Relaxed point defects in ZnAs (Pbca)

Each is one defect in a periodic cell, named by the atoms that it adds and removes. Nearby atoms may have rearranged, and its site needn't be the most stable one. Unless it was free, the lattice is the bulk crystal's, which may come from another functional.

One Zn vacancy (As32Zn31, charge -2), relaxed in r2SCAN:
63
Lattice="11.3512 0 0 5.6756 -7.2401 -7.5616 5.6756 7.2401 -7.5616" pbc="T T T"
As 12.127 0.55 -14.357
As 17.811 0.527 -14.347
Zn 20.074 -0.85 -14.08
Zn 14.397 -0.827 -14.085
Zn 11.71 -0.922 -12.339
Zn 17.222 -0.809 -12.308
As 9.349 0.526 -12.099
As 14.955 0.531 -12.066
As 12.11 -4.17 -10.572
As 17.806 -4.16 -10.586
As 19.085 -0.519 -10.585
As 12.134 3.078 -10.573
As 17.809 3.088 -10.575
As 13.384 -0.553 -10.542
Zn 14.362 -2.779 -10.357
Zn 8.72 -2.776 -10.321
Zn 11.241 0.806 -10.32
Zn 16.737 0.896 -10.275
Zn 8.7 4.443 -10.331
Zn 14.421 4.46 -10.236
Zn 11.571 -2.755 -8.579
Zn 17.276 -2.735 -8.593
Zn 8.338 0.831 -8.576
Zn 11.582 4.456 -8.559
Zn 17.079 4.429 -8.538
As 16.261 -0.542 -8.354
As 9.32 -4.17 -8.322
As 14.981 -4.136 -8.33
As 10.579 -0.52 -8.305
As 15.005 2.965 -8.334
As 9.307 3.095 -8.315
Zn 14.285 -0.569 -6.882
As 7.739 -3.11 -6.79
As 13.415 -3.01 -6.822
As 6.463 0.497 -6.807
As 13.44 4.13 -6.837
As 7.707 4.167 -6.811
As 12.077 0.501 -6.708
Zn 5.466 -4.44 -6.573
Zn 11.214 -4.436 -6.575
Zn 5.461 2.738 -6.567
Zn 8.703 -0.845 -6.536
Zn 11.173 2.76 -6.541
Zn 13.987 -4.471 -4.842
Zn 8.335 -4.441 -4.753
Zn 11.506 -0.855 -4.782
Zn 5.854 -0.845 -4.791
Zn 8.302 2.781 -4.82
Zn 14.005 2.77 -4.804
As 3.619 0.51 -4.591
As 4.902 4.129 -4.562
As 10.584 4.162 -4.553
As 4.904 -3.09 -4.539
As 10.578 -3.101 -4.544
As 9.27 0.522 -4.514
As 7.69 -0.538 -2.988
As 13.398 -0.546 -3.044
Zn 5.411 0.844 -2.779
Zn 11.138 0.843 -2.779
Zn 2.623 0.822 -1.031
Zn 8.332 0.843 -0.999
As 4.905 -0.543 -0.75
As 10.579 -0.506 -0.764

One As vacancy (As31Zn32, charge +1), relaxed in r2SCAN:
63
Lattice="11.3512 0 0 5.6756 -7.2401 -7.5616 5.6756 7.2401 -7.5616" pbc="T T T"
As 17.86 0.515 -14.354
Zn 14.567 -0.937 -14.118
Zn 20.198 -0.844 -14.096
Zn 17.229 -0.832 -12.367
As 14.924 0.541 -12.182
Zn 11.329 -0.955 -12.088
As 9.282 0.564 -12.073
As 12.124 -4.171 -10.561
As 17.785 -4.183 -10.619
As 13.363 -0.536 -10.64
As 19.051 -0.538 -10.574
As 12.132 3.078 -10.582
As 17.753 3.124 -10.537
Zn 8.658 -2.814 -10.363
Zn 14.382 -2.764 -10.36
Zn 11.084 0.906 -10.262
Zn 16.78 0.87 -10.348
Zn 8.69 4.431 -10.295
Zn 14.423 4.468 -10.332
Zn 17.249 -2.735 -8.701
Zn 11.53 -2.785 -8.576
Zn 8.301 0.829 -8.569
Zn 13.951 0.865 -8.622
Zn 11.614 4.417 -8.573
Zn 17.173 4.684 -8.569
As 14.922 -4.168 -8.368
As 9.295 -4.153 -8.335
As 10.548 -0.548 -8.308
As 16.228 -0.534 -8.346
As 9.287 3.093 -8.302
As 15 3.115 -8.332
As 7.659 -3.165 -6.819
As 13.365 -3.095 -6.827
As 6.435 0.523 -6.816
As 12.118 0.534 -6.802
As 7.695 4.166 -6.787
As 13.427 4.175 -6.799
Zn 11.146 -4.51 -6.558
Zn 5.312 -4.191 -6.63
Zn 14.36 -0.85 -6.588
Zn 5.502 2.793 -6.643
Zn 11.135 2.772 -6.56
Zn 8.676 -0.86 -6.506
Zn 8.3 -4.45 -4.798
Zn 13.913 -4.432 -4.792
Zn 5.892 -0.866 -4.813
Zn 11.494 -0.811 -4.787
Zn 13.951 2.723 -4.839
Zn 8.314 2.785 -4.807
As 10.569 -3.091 -4.577
As 3.621 0.494 -4.569
As 4.865 4.031 -4.561
As 10.568 4.158 -4.567
As 4.876 -3.082 -4.496
As 9.312 0.542 -4.506
As 7.736 -0.554 -3.004
As 13.378 -0.581 -3.04
Zn 5.533 0.815 -2.823
Zn 11.122 0.826 -2.604
Zn 2.997 0.839 -1.352
Zn 8.537 0.706 -1.009
As 5.003 -0.576 -0.77
As 10.888 -0.265 -0.379

One As vacancy (As31Zn32, charge -1), loosely relaxed in r2SCAN:
63
Lattice="11.3512 0 0 5.6756 -7.2401 -7.5616 5.6756 7.2401 -7.5616" pbc="T T T"
As 17.813 0.502 -14.348
Zn 20.232 -0.849 -14.083
Zn 13.892 -0.727 -13.932
Zn 11.7 -0.856 -12.744
Zn 17.174 -0.816 -12.345
As 9.301 0.553 -12.085
As 14.981 0.559 -12.078
As 12.104 -4.151 -10.59
As 17.799 -4.197 -10.646
As 19.047 -0.521 -10.585
As 12.123 3.034 -10.561
As 13.411 -0.514 -10.546
As 17.761 3.136 -10.521
Zn 8.665 -2.793 -10.366
Zn 11.18 0.716 -10.442
Zn 14.39 -2.759 -10.345
Zn 16.785 0.886 -10.294
Zn 8.683 4.424 -10.303
Zn 14.4 4.463 -10.298
Zn 17.253 -2.736 -8.739
Zn 11.54 -2.804 -8.569
Zn 8.339 0.787 -8.571
Zn 14.04 0.874 -8.606
Zn 11.585 4.445 -8.573
Zn 17.199 4.67 -8.538
As 14.916 -4.188 -8.356
As 9.267 -4.181 -8.334
As 10.574 -0.571 -8.329
As 16.259 -0.528 -8.315
As 9.325 3.029 -8.344
As 15.036 3.126 -8.301
As 7.66 -3.192 -6.792
As 13.364 -3.104 -6.81
As 6.477 0.5 -6.77
As 12.127 0.52 -6.811
As 7.752 4.121 -6.825
As 13.433 4.187 -6.8
Zn 5.315 -4.15 -6.634
Zn 14.362 -0.851 -6.586
Zn 5.552 2.803 -6.569
Zn 11.154 2.762 -6.572
Zn 11.117 -4.517 -6.549
Zn 8.677 -0.887 -6.535
Zn 13.906 -4.485 -4.788
Zn 5.881 -0.859 -4.775
Zn 11.509 -0.801 -4.779
Zn 8.304 2.78 -4.808
Zn 14.065 2.76 -4.817
Zn 8.317 -4.452 -4.739
As 10.575 -3.082 -4.562
As 3.636 0.484 -4.57
As 4.875 4.17 -4.556
As 10.569 4.154 -4.581
As 4.884 -3.092 -4.476
As 9.291 0.519 -4.537
As 13.387 -0.572 -3.041
As 7.721 -0.55 -3.002
Zn 5.505 0.822 -2.756
Zn 11.054 0.839 -2.669
Zn 2.873 0.785 -1.207
Zn 8.501 0.695 -1.005
As 4.906 -0.565 -0.726
As 10.892 -0.244 -0.446

One As vacancy (As31Zn32, charge -3, atomic moments summing to 1.1 μB), relaxed in r2SCAN:
63
Lattice="11.3512 0 0 5.6756 -7.2401 -7.5616 5.6756 7.2401 -7.5616" pbc="T T T"
As 17.823 0.515 -14.377
Zn 20.117 -0.789 -14.124
Zn 13.403 -0.426 -13.933
Zn 11.474 -0.811 -12.541
Zn 17.139 -0.798 -12.372
As 14.955 0.538 -12.09
As 9.29 0.575 -12.079
As 17.795 -4.174 -10.587
As 12.12 -4.121 -10.619
As 19.016 -0.517 -10.568
As 12.133 3.062 -10.583
As 13.41 -0.494 -10.51
As 17.794 3.133 -10.537
Zn 11.18 0.781 -10.384
Zn 8.653 -2.787 -10.308
Zn 14.358 -2.745 -10.333
Zn 16.768 0.889 -10.298
Zn 8.857 4.5 -10.342
Zn 14.417 4.463 -10.333
Zn 11.519 -2.794 -8.575
Zn 8.347 0.836 -8.576
Zn 14.084 0.862 -8.57
Zn 11.612 4.469 -8.606
Zn 17.232 4.688 -8.58
As 14.936 -4.159 -8.376
Zn 17.166 -2.95 -8.441
As 9.311 -4.206 -8.329
As 16.287 -0.578 -8.315
As 10.584 -0.533 -8.321
As 9.304 3.106 -8.307
As 15.049 3.137 -8.308
As 7.685 -3.192 -6.803
As 13.399 -3.086 -6.82
As 6.488 0.516 -6.791
As 12.15 0.548 -6.806
As 13.433 4.184 -6.801
As 7.723 4.263 -6.803
Zn 5.403 -5.172 -6.566
Zn 11.157 -4.491 -6.555
Zn 8.694 -0.911 -6.552
Zn 14.417 -0.842 -6.568
Zn 5.607 2.849 -6.589
Zn 11.153 2.797 -6.56
Zn 8.287 -4.489 -4.787
Zn 13.965 -4.409 -4.764
Zn 5.881 -0.889 -4.815
Zn 11.592 -0.833 -4.785
Zn 8.323 2.816 -4.849
Zn 14.013 2.773 -4.787
As 4.948 -3.161 -4.627
As 10.589 -3.086 -4.565
As 3.651 0.515 -4.57
As 9.337 0.542 -4.602
As 4.832 4.156 -4.545
As 10.576 4.166 -4.543
As 7.754 -0.532 -3.086
As 13.432 -0.537 -3.017
Zn 5.557 0.855 -2.84
Zn 11.106 0.829 -2.741
Zn 8.463 0.749 -1.081
As 5.036 -0.525 -0.889
Zn 2.833 0.663 -0.933
As 10.796 -0.223 -0.517

One As vacancy (As31Zn32, charge -2, atomic moments summing to 0.6 μB), loosely relaxed in r2SCAN:
63
Lattice="11.3512 0 0 5.6756 -7.2401 -7.5616 5.6756 7.2401 -7.5616" pbc="T T T"
As 17.834 0.484 -14.375
Zn 20.205 -0.814 -14.121
Zn 13.254 -0.459 -13.974
Zn 11.47 -0.918 -12.451
Zn 17.131 -0.802 -12.378
As 14.895 0.495 -12.159
As 9.303 0.543 -12.073
As 17.803 -4.199 -10.653
As 12.132 -4.171 -10.581
As 19.032 -0.517 -10.581
As 12.146 3.043 -10.563
As 13.402 -0.521 -10.512
As 17.779 3.102 -10.548
Zn 11.16 0.776 -10.367
Zn 16.719 0.877 -10.35
Zn 8.671 -2.801 -10.32
Zn 14.389 -2.762 -10.347
Zn 8.695 4.459 -10.283
Zn 14.449 4.463 -10.304
Zn 17.291 -2.728 -8.741
Zn 11.492 -2.832 -8.564
Zn 8.35 0.844 -8.592
Zn 14.032 0.865 -8.587
Zn 11.648 4.475 -8.595
Zn 17.221 4.626 -8.57
As 14.95 -4.187 -8.354
As 9.282 -4.256 -8.345
As 10.578 -0.564 -8.317
As 16.273 -0.527 -8.335
As 9.312 3.101 -8.299
As 15.049 3.11 -8.293
As 7.706 -3.191 -6.808
As 13.379 -3.109 -6.822
As 6.491 0.502 -6.791
As 12.148 0.526 -6.812
As 7.726 4.235 -6.775
As 13.454 4.176 -6.787
Zn 11.122 -4.552 -6.558
Zn 5.364 -4.13 -6.635
Zn 8.688 -0.867 -6.561
Zn 14.398 -0.865 -6.583
Zn 5.612 2.829 -6.585
Zn 11.183 2.787 -6.581
Zn 13.941 -4.465 -4.79
Zn 5.907 -0.859 -4.794
Zn 11.588 -0.832 -4.782
Zn 14.038 2.741 -4.797
Zn 8.325 2.782 -4.837
Zn 8.341 -4.476 -4.74
As 10.6 -3.099 -4.583
As 3.65 0.479 -4.582
As 9.357 0.521 -4.578
As 10.568 4.16 -4.576
As 4.897 -3.09 -4.475
As 4.844 4.089 -4.511
As 7.785 -0.55 -3.056
As 13.416 -0.545 -3.033
Zn 5.559 0.817 -2.809
Zn 11.11 0.815 -2.682
Zn 8.536 0.701 -1.047
As 5.027 -0.548 -0.871
Zn 2.794 0.613 -0.933
As 10.917 -0.291 -0.474

One interstitial Zn atom (As32Zn33, charge +2), relaxed in r2SCAN:
65
Lattice="11.3512 0 0 5.6756 -7.2401 -7.5616 5.6756 7.2401 -7.5616" pbc="T T T"
As 17.811 0.542 -14.363
As 11.874 0.464 -14.194
Zn 20.054 -0.846 -14.107
Zn 17.245 -0.849 -12.371
Zn 11.484 -0.93 -12.241
As 9.26 0.523 -12.1
As 15 0.549 -12.103
As 12.122 -4.153 -10.567
As 17.779 -4.151 -10.579
As 13.37 -0.517 -10.617
As 19.029 -0.522 -10.575
As 12.094 3.078 -10.555
As 17.802 3.102 -10.571
Zn 8.61 -2.779 -10.431
Zn 14.4 -2.749 -10.355
Zn 11.078 0.864 -10.342
Zn 16.84 0.878 -10.283
Zn 8.72 4.434 -10.315
Zn 14.482 4.598 -10.139
Zn 17.186 -2.795 -8.576
Zn 11.662 -2.719 -8.587
Zn 8.305 0.84 -8.581
Zn 13.969 0.85 -8.623
Zn 11.595 4.438 -8.568
Zn 17.251 4.472 -8.566
As 9.375 -4.076 -8.35
As 14.952 -4.146 -8.355
As 10.57 -0.539 -8.343
As 16.241 -0.539 -8.334
As 9.297 3.085 -8.316
As 14.996 3.066 -8.287
As 7.67 -3.064 -6.797
As 13.415 -3.067 -6.8
As 6.455 0.513 -6.802
As 12.119 0.542 -6.822
As 13.395 4.148 -6.791
As 7.703 4.151 -6.807
Zn 8.284 -5.562 -6.619
Zn 11.228 -4.431 -6.551
Zn 14.379 -0.811 -6.591
Zn 11.123 2.768 -6.561
Zn 8.726 6.346 -6.639
Zn 5.287 -4.493 -6.518
Zn 8.746 -0.805 -6.534
Zn 5.469 2.752 -6.534
Zn 13.981 -4.455 -4.795
Zn 5.892 -0.859 -4.802
Zn 11.502 -0.812 -4.841
Zn 13.951 2.731 -4.829
Zn 8.304 2.806 -4.796
As 10.601 -3.073 -4.557
As 3.632 0.517 -4.575
As 10.577 4.161 -4.565
Zn 8.376 -4.257 -4.489
As 4.899 -3.078 -4.53
As 9.297 0.563 -4.533
As 4.863 4.104 -4.52
As 13.365 -0.593 -3.098
As 7.714 -0.507 -3.022
Zn 5.48 0.852 -2.796
Zn 11.151 0.859 -2.789
Zn 2.936 0.859 -1.443
Zn 8.298 0.85 -1.021
As 4.952 -0.57 -0.762
As 10.565 -0.528 -0.819

One interstitial As atom (As33Zn32, charge +1), loosely relaxed in r2SCAN:
65
Lattice="11.3512 0 0 5.6756 -7.2401 -7.5616 5.6756 7.2401 -7.5616" pbc="T T T"
As 12.356 -0.029 -14.645
As 17.834 0.529 -14.362
Zn 20.129 -0.836 -14.139
Zn 17.301 -0.901 -12.372
Zn 11.553 -0.905 -12.32
As 9.35 0.569 -12.15
Zn 14.075 2.75 -12.237
As 15.082 0.48 -12.128
As 12.122 -4.16 -10.574
As 17.775 -4.164 -10.595
As 19.129 -0.569 -10.633
As 13.415 -0.533 -10.647
As 17.814 3.036 -10.629
As 12.103 3.161 -10.484
Zn 14.369 -2.752 -10.433
Zn 16.879 0.776 -10.368
Zn 8.691 -2.834 -10.345
Zn 11.13 0.907 -10.301
Zn 14.448 4.466 -10.279
Zn 8.623 4.484 -10.198
Zn 17.208 -2.767 -8.655
Zn 11.484 -2.814 -8.582
Zn 8.313 0.78 -8.612
Zn 13.964 0.816 -8.62
Zn 17.247 4.35 -8.598
Zn 11.613 4.456 -8.508
As 14.871 -4.109 -8.441
As 10.56 -0.571 -8.355
As 16.243 -0.534 -8.37
As 9.255 -4.209 -8.309
As 9.328 3.002 -8.349
As 14.978 3.03 -8.307
As 7.614 -3.149 -6.869
As 13.314 -3.08 -6.831
As 6.458 0.496 -6.843
As 12.118 0.507 -6.841
As 7.77 4.049 -6.82
As 13.431 4.148 -6.782
Zn 11.095 -4.51 -6.567
Zn 14.366 -0.849 -6.585
Zn 11.145 2.731 -6.569
Zn 16.202 -3.863 -6.47
Zn 8.724 -0.876 -6.53
Zn 5.457 2.724 -6.537
Zn 8.969 6.193 -6.509
As 6.379 -5.472 -5.753
Zn 11.562 -0.87 -4.856
Zn 13.991 -4.408 -4.796
Zn 5.949 -0.76 -4.784
Zn 8.3 2.714 -4.813
Zn 13.95 2.746 -4.807
As 10.589 -3.104 -4.572
As 3.62 0.53 -4.586
As 9.329 0.507 -4.555
As 10.574 4.123 -4.6
As 4.882 4.11 -4.544
As 4.814 -2.835 -4.273
As 13.367 -0.538 -3.079
As 7.763 -0.534 -3.017
Zn 11.183 0.836 -2.82
Zn 5.465 0.854 -2.794
Zn 2.827 0.754 -1.153
Zn 8.274 0.868 -1.03
As 10.514 -0.642 -0.933
As 4.979 -0.572 -0.784

One interstitial As atom (As33Zn32, charge +3), relaxed in r2SCAN:
65
Lattice="11.3512 0 0 5.6756 -7.2401 -7.5616 5.6756 7.2401 -7.5616" pbc="T T T"
As 17.864 0.542 -14.357
As 12.044 0.559 -14.183
Zn 20.166 -0.827 -14.109
Zn 13.885 -1.255 -13.173
Zn 17.255 -0.817 -12.352
Zn 11.377 -0.869 -12.245
As 9.289 0.6 -12.107
As 14.994 0.638 -11.831
As 12.133 -4.143 -10.582
As 17.802 -4.11 -10.583
As 19.078 -0.477 -10.593
As 12.117 3.109 -10.55
As 17.819 3.121 -10.593
Zn 8.667 -2.695 -10.474
As 13.329 -0.628 -10.524
Zn 14.443 -2.858 -10.314
Zn 11.101 0.905 -10.299
Zn 8.761 4.461 -10.259
Zn 14.414 4.456 -10.323
Zn 16.985 0.878 -10.205
Zn 17.243 -2.763 -8.584
Zn 11.691 -2.672 -8.619
Zn 17.256 4.461 -8.569
As 9.372 -3.92 -8.454
Zn 8.323 0.85 -8.544
Zn 14.035 0.874 -8.536
Zn 11.56 4.426 -8.512
As 15.008 -4.179 -8.305
As 10.583 -0.505 -8.322
As 16.25 -0.546 -8.328
As 9.318 3.106 -8.28
As 14.993 3.12 -8.328
As 8.954 -6.427 -6.938
As 7.736 -3.072 -6.851
As 13.413 -3.094 -6.822
As 6.445 0.516 -6.799
As 12.136 0.556 -6.805
As 7.637 3.993 -6.763
As 13.418 4.208 -6.821
Zn 11.179 -4.46 -6.602
Zn 14.361 -0.851 -6.569
Zn 5.4 2.71 -6.553
Zn 5.444 -4.387 -6.526
Zn 8.725 -0.832 -6.531
Zn 11.147 2.767 -6.51
Zn 11.508 -0.864 -4.857
Zn 13.957 2.778 -4.864
Zn 8.265 -4.369 -4.78
Zn 14.008 -4.375 -4.782
Zn 5.924 -0.85 -4.792
Zn 8.292 2.697 -4.771
As 10.573 -3.117 -4.585
As 3.653 0.549 -4.585
As 4.886 4.109 -4.556
As 10.565 4.18 -4.572
As 4.907 -3.05 -4.512
As 9.333 0.522 -4.518
As 13.364 -0.617 -3.141
As 7.749 -0.556 -3.007
Zn 5.537 0.867 -2.796
Zn 11.169 0.865 -2.78
Zn 2.774 1.278 -1.91
Zn 8.375 0.816 -1.036
As 4.994 -0.491 -0.795
As 10.7 -0.519 -0.761

One interstitial As atom (As33Zn32, charge -1), loosely relaxed in r2SCAN:
65
Lattice="11.3512 0 0 5.6756 -7.2401 -7.5616 5.6756 7.2401 -7.5616" pbc="T T T"
As 12.305 -0.118 -14.544
As 17.832 0.522 -14.322
Zn 20.142 -0.839 -14.106
Zn 11.634 -1.062 -12.319
Zn 17.323 -0.908 -12.324
As 9.621 0.679 -12.299
As 15.028 0.521 -12.138
As 12.127 -4.195 -10.56
As 13.408 -0.525 -10.63
As 17.846 3.004 -10.638
As 17.738 -4.2 -10.548
As 19.055 -0.69 -10.507
As 12.029 3.17 -10.499
Zn 14.358 -2.751 -10.358
Zn 14.356 4.327 -10.447
Zn 8.804 -2.879 -10.336
Zn 16.826 0.765 -10.326
Zn 11.16 0.866 -10.341
Zn 8.665 4.502 -10.223
Zn 17.831 -2.274 -8.954
Zn 8.317 0.784 -8.651
Zn 11.473 -2.828 -8.564
Zn 13.95 0.804 -8.56
Zn 17.24 4.28 -8.615
Zn 11.612 4.489 -8.514
As 14.876 -4.089 -8.419
As 10.594 -0.545 -8.392
As 9.337 3 -8.351
As 9.255 -4.214 -8.262
As 16.178 -0.544 -8.272
As 14.929 3.032 -8.345
Zn 5.303 -3.431 -6.924
As 13.302 -3.124 -6.824
As 7.793 -2.929 -6.779
As 6.437 0.526 -6.808
As 12.112 0.497 -6.797
As 7.767 4.02 -6.824
As 13.421 4.145 -6.775
Zn 8.822 -0.757 -6.562
Zn 5.389 2.699 -6.561
Zn 11.152 2.74 -6.554
Zn 11.086 -4.513 -6.509
Zn 14.332 -0.888 -6.518
Zn 8.957 6.161 -6.455
As 5.862 -5.49 -5.903
Zn 7.974 -4.662 -4.883
Zn 14.035 -4.424 -4.816
Zn 11.568 -0.91 -4.799
Zn 5.928 -0.76 -4.762
Zn 8.294 2.725 -4.784
Zn 13.862 2.728 -4.754
As 4.872 4.025 -4.55
As 10.555 4.121 -4.567
As 10.574 -3.126 -4.53
As 3.589 0.529 -4.547
As 9.328 0.517 -4.515
As 4.8 -2.877 -4.416
As 7.758 -0.576 -3.005
As 13.368 -0.522 -3.011
Zn 5.48 0.815 -2.77
Zn 11.143 0.808 -2.748
Zn 2.71 0.747 -0.999
Zn 8.29 0.88 -1.015
As 10.52 -0.736 -0.907
As 4.956 -0.548 -0.754

One interstitial As atom (As33Zn32, charge -3), loosely relaxed in r2SCAN:
65
Lattice="11.3512 0 0 5.6756 -7.2401 -7.5616 5.6756 7.2401 -7.5616" pbc="T T T"
As 17.972 0.565 -14.473
As 12.086 0.564 -14.358
Zn 14.748 -1.008 -14.066
Zn 20.055 -0.887 -14.117
As 14.949 1.537 -13.478
Zn 17.419 -0.861 -12.444
Zn 11.76 -0.847 -12.308
As 9.359 0.519 -12.128
As 15.185 -0.076 -11.802
As 12.117 -4.264 -10.643
As 17.884 -4.22 -10.567
As 19.151 -0.511 -10.575
As 12.058 3.046 -10.593
As 17.81 3.101 -10.645
Zn 14.519 -2.869 -10.468
Zn 14.446 4.405 -10.487
Zn 8.758 -2.728 -10.418
Zn 16.955 0.804 -10.369
Zn 11.095 0.796 -10.305
Zn 8.652 4.501 -10.322
As 12.992 -1.007 -10.088
Zn 17.186 -2.72 -8.672
Zn 11.688 -2.606 -8.714
Zn 13.96 0.78 -8.701
Zn 11.671 4.434 -8.599
Zn 17.23 4.434 -8.611
Zn 8.285 0.897 -8.523
As 15.013 -4.174 -8.375
As 9.34 -3.98 -8.446
As 14.96 3.033 -8.44
As 9.296 3.126 -8.352
Zn 8.386 -6.318 -8.345
As 16.2 -0.496 -8.34
As 10.445 -0.459 -8.223
As 7.659 -2.845 -7.026
As 13.42 -3.105 -6.852
As 6.373 0.588 -6.791
As 12.118 0.553 -6.779
As 13.448 4.085 -6.849
As 7.715 4.197 -6.825
Zn 5.383 -4.45 -6.558
Zn 11.166 -4.357 -6.635
Zn 14.35 -0.834 -6.557
Zn 11.112 2.744 -6.588
Zn 5.374 2.793 -6.59
Zn 8.668 -0.677 -6.506
Zn 7.71 -4.26 -5.05
Zn 8.221 2.718 -4.874
Zn 14.002 -4.483 -4.845
Zn 5.896 -0.835 -4.8
Zn 14.039 2.749 -4.822
Zn 11.634 -0.769 -4.739
As 10.642 -2.944 -4.592
As 10.717 4.081 -4.587
As 4.93 4.165 -4.59
As 4.825 -3.034 -4.526
As 3.611 0.491 -4.512
As 9.324 0.558 -4.494
As 7.723 -0.587 -3.057
As 13.423 -0.466 -2.88
Zn 5.461 0.799 -2.802
Zn 11.163 0.808 -2.695
Zn 8.388 0.774 -1.079
As 5.057 -0.607 -0.792
As 10.532 -0.594 -0.738

One interstitial As atom (As33Zn32, charge +2, atomic moments summing to 0.6 μB), loosely relaxed in r2SCAN:
65
Lattice="11.3512 0 0 5.6756 -7.2401 -7.5616 5.6756 7.2401 -7.5616" pbc="T T T"
As 12.358 0.108 -14.529
As 17.84 0.512 -14.359
Zn 20.132 -0.872 -14.11
Zn 11.544 -0.93 -12.356
Zn 17.333 -0.932 -12.394
Zn 14.162 2.706 -12.194
As 15.057 0.431 -12.128
As 9.355 0.551 -12.145
As 12.122 -4.187 -10.596
As 17.789 -4.186 -10.635
As 19.133 -0.567 -10.63
As 13.389 -0.539 -10.638
As 17.778 3.015 -10.622
As 12.106 3.103 -10.51
Zn 8.699 -2.837 -10.373
Zn 14.353 -2.759 -10.427
Zn 16.869 0.742 -10.374
Zn 11.123 0.841 -10.337
Zn 14.391 4.468 -10.276
Zn 8.528 4.454 -10.153
Zn 17.213 -2.785 -8.728
Zn 11.501 -2.821 -8.624
Zn 8.315 0.772 -8.607
Zn 13.985 0.805 -8.621
Zn 17.245 4.378 -8.582
As 14.892 -4.137 -8.477
Zn 11.594 4.433 -8.502
As 9.309 -4.253 -8.369
As 10.569 -0.588 -8.35
As 16.238 -0.568 -8.343
As 9.315 2.998 -8.327
As 14.996 3.034 -8.328
As 7.661 -3.123 -7.016
As 13.333 -3.109 -6.836
As 6.466 0.475 -6.836
As 12.13 0.481 -6.838
As 7.748 4.058 -6.815
As 13.435 4.125 -6.799
Zn 11.101 -4.532 -6.575
Zn 14.358 -0.858 -6.568
Zn 5.461 2.705 -6.551
Zn 11.163 2.705 -6.567
Zn 8.757 -0.851 -6.512
Zn 8.943 6.201 -6.546
Zn 16.032 -3.458 -6.449
As 6.416 -5.082 -5.901
Zn 13.966 -4.457 -4.781
Zn 11.542 -0.861 -4.836
Zn 5.968 -0.753 -4.762
Zn 8.302 2.717 -4.815
Zn 13.981 2.723 -4.83
As 10.575 -3.12 -4.588
As 3.621 0.503 -4.574
As 4.884 4.087 -4.56
As 10.574 4.113 -4.61
As 9.333 0.507 -4.53
As 4.808 -2.801 -4.142
As 13.355 -0.551 -3.069
As 7.768 -0.526 -2.991
Zn 5.45 0.842 -2.776
Zn 11.186 0.831 -2.788
Zn 2.805 0.711 -1.121
Zn 8.315 0.828 -0.982
As 10.56 -0.597 -0.858
As 4.989 -0.588 -0.782

Zn in place of one As atom (As31Zn33, charge +1), relaxed in r2SCAN:
64
Lattice="11.3512 0 0 5.6756 -7.2401 -7.5616 5.6756 7.2401 -7.5616" pbc="T T T"
Zn 11.992 0.331 -14.441
As 17.806 0.535 -14.32
Zn 20.182 -0.82 -14.113
Zn 14.306 -0.745 -14.017
Zn 17.24 -0.824 -12.322
Zn 11.658 -0.898 -12.22
As 9.37 0.549 -12.099
As 15.008 0.567 -12.045
As 17.813 -4.144 -10.609
As 19.113 -0.523 -10.596
As 17.81 3.091 -10.575
As 12.133 -4.148 -10.548
As 13.458 -0.536 -10.525
As 12.141 3.093 -10.542
Zn 8.72 -2.778 -10.365
Zn 14.465 -2.778 -10.291
Zn 11.152 0.868 -10.28
Zn 16.841 0.86 -10.298
Zn 8.687 4.453 -10.292
Zn 14.474 4.526 -10.261
Zn 11.58 -2.757 -8.565
Zn 17.25 -2.757 -8.645
Zn 8.326 0.853 -8.583
Zn 17.231 4.503 -8.598
Zn 13.983 0.859 -8.532
Zn 11.598 4.44 -8.537
As 14.962 -4.238 -8.306
As 9.306 -4.126 -8.325
As 10.573 -0.538 -8.302
As 16.256 -0.536 -8.324
As 9.294 3.118 -8.282
As 14.989 3.076 -8.305
As 7.686 -3.155 -6.786
As 13.409 -3.104 -6.806
As 6.465 0.506 -6.8
As 12.123 0.536 -6.775
As 7.695 4.191 -6.776
As 13.432 4.188 -6.792
Zn 14.387 -0.859 -6.553
Zn 5.499 2.772 -6.584
Zn 11.152 -4.465 -6.55
Zn 5.395 -4.275 -6.536
Zn 8.685 -0.841 -6.544
Zn 11.141 2.774 -6.542
Zn 13.987 -4.465 -4.79
Zn 5.846 -0.823 -4.791
Zn 11.498 -0.836 -4.796
Zn 8.314 2.817 -4.771
Zn 13.991 2.764 -4.83
Zn 8.309 -4.449 -4.726
As 3.616 0.52 -4.555
As 4.919 4.118 -4.554
As 10.585 4.175 -4.565
As 4.881 -3.068 -4.46
As 10.585 -3.088 -4.548
As 9.266 0.552 -4.55
As 7.67 -0.543 -3.063
As 13.381 -0.541 -3.012
Zn 5.481 0.85 -2.754
Zn 11.133 0.886 -2.81
Zn 2.95 0.852 -1.242
Zn 8.255 0.758 -1.035
As 10.489 -0.549 -0.934
As 4.929 -0.571 -0.691
